Relaxed surfaces of Mg4GaRh6P6 (Im-3m)

Miller indices refer to the conventional cell with roughly a = 7.9 Å. A slab's termination, or an adsorbate's site, needn't be the most stable one. Unless it was free, the lattice is the bulk crystal's, which may come from another functional.

A (111) slab with CO added as an adsorbate (CGa8Mg32OP48Rh48), relaxed in RPBE with the first 95 atoms held:
138
Lattice="11.4395 0 0 0 19.8138 0 0 0 23.6803" pbc="T T F"
Ga 0 19.812 5.831
P 2.03 5.438 6.684
P 9.41 5.438 6.684
P 0 8.945 6.68
P 3.692 15.336 6.677
P 7.748 15.336 6.677
P 5.72 18.857 6.68
Mg 5.72 3.293 6.844
Mg 0 13.218 6.84
Rh 4.296 0.808 7.166
Rh 7.143 0.808 7.166
Rh 2.837 3.308 7.158
Rh 8.603 3.308 7.158
Mg 0 3.521 7.216
Rh 4.27 5.751 7.178
Rh 7.169 5.751 7.178
Mg 2.757 8.195 7.207
Mg 8.683 8.195 7.207
Rh 1.412 10.723 7.171
Rh 10.028 10.723 7.171
Rh 2.848 13.239 7.179
Rh 8.591 13.239 7.179
Mg 5.72 13.311 7.204
Rh 1.446 15.705 7.159
Rh 9.993 15.705 7.159
Mg 3.042 18.059 7.214
Mg 8.398 18.059 7.214
P 1.913 1.1 7.408
P 9.526 1.1 7.408
P 5.72 7.662 7.404
P 3.782 11.03 7.401
P 7.657 11.03 7.401
P 0 17.611 7.408
Ga 0 6.635 7.906
Ga 5.72 16.479 7.883
P 3.811 2.2 9.032
P 7.629 2.2 9.032
P 5.72 5.506 9.032
P 1.909 12.107 9.032
P 9.531 12.107 9.032
P 0 15.413 9.032
Mg 0 0 9.423
Rh 2.86 0 9.423
Mg 5.72 0 9.423
Rh 8.58 0 9.423
Rh 1.43 2.477 9.423
Rh 10.01 2.477 9.423
Mg 2.86 4.953 9.423
Mg 8.58 4.953 9.423
Rh 4.29 7.43 9.423
Rh 7.15 7.43 9.423
Mg 0 9.907 9.423
Rh 2.86 9.907 9.423
Mg 5.72 9.907 9.423
Rh 8.58 9.907 9.423
Rh 4.29 12.384 9.423
Rh 7.15 12.384 9.423
Mg 2.86 14.86 9.423
Mg 8.58 14.86 9.423
Rh 1.43 17.337 9.423
Rh 10.01 17.337 9.423
P 0 4.4 9.814
P 1.909 7.707 9.814
P 9.531 7.707 9.814
P 5.72 14.307 9.814
P 3.811 17.614 9.814
P 7.629 17.614 9.814
Ga 5.72 3.302 10.59
Ga 0 13.209 10.59
P 0 2.204 11.367
P 3.811 8.805 11.367
P 7.629 8.805 11.367
P 5.72 12.111 11.367
P 1.909 18.712 11.367
P 9.531 18.712 11.367
Mg 2.86 1.651 11.758
Mg 8.58 1.651 11.758
Rh 1.43 4.128 11.758
Rh 10.01 4.128 11.758
Mg 0 6.605 11.758
Rh 2.86 6.605 11.758
Mg 5.72 6.605 11.758
Rh 8.58 6.605 11.758
Rh 1.43 9.081 11.758
Rh 10.01 9.081 11.758
Mg 2.86 11.558 11.758
Mg 8.58 11.558 11.758
Rh 4.29 14.035 11.758
Rh 7.15 14.035 11.758
Mg 0 16.512 11.758
Rh 2.86 16.512 11.758
Mg 5.72 16.512 11.758
Rh 8.58 16.512 11.758
Rh 4.29 18.988 11.758
Rh 7.15 18.988 11.758
P 5.719 1.072 12.173
P 3.75 4.441 12.205
P 7.65 4.419 12.157
P 11.435 10.984 12.165
P 1.924 14.32 12.181
P 9.511 14.319 12.192
Ga 5.679 9.895 13.246
Ga 11.417 0.058 13.266
P 1.731 5.594 13.71
P 9.435 5.492 13.804
P 11.426 8.867 13.791
P 3.809 15.421 13.777
P 7.623 15.428 13.78
P 5.691 18.741 13.792
Rh 4.235 0.844 14.018
Rh 7.163 0.798 14.04
Mg 11.395 3.223 14.008
Rh 8.561 3.271 14.011
Rh 7.054 5.792 13.99
Mg 2.91 8.345 14.009
Mg 8.458 8.318 13.971
Rh 1.442 10.773 14.008
Rh 9.97 10.766 14.006
Mg 5.709 13.004 13.973
Rh 2.883 13.216 14.04
Rh 8.53 13.21 14.046
Rh 1.423 15.721 14.026
Rh 10.01 15.722 14.033
Mg 2.672 18.278 13.967
Mg 8.752 18.267 13.972
Rh 2.818 3.398 14.203
Rh 4.162 5.777 14.22
Mg 5.763 3.256 14.279
Mg 11.429 13.227 14.349
P 2.004 1.217 14.477
P 9.41 1.173 14.507
P 5.663 7.571 14.466
P 3.686 11.082 14.501
P 7.724 11.064 14.485
P 0.004 17.493 14.495
Ga 5.706 16.526 15.359
C 3.712 4.453 15.708
O 3.744 4.43 16.892
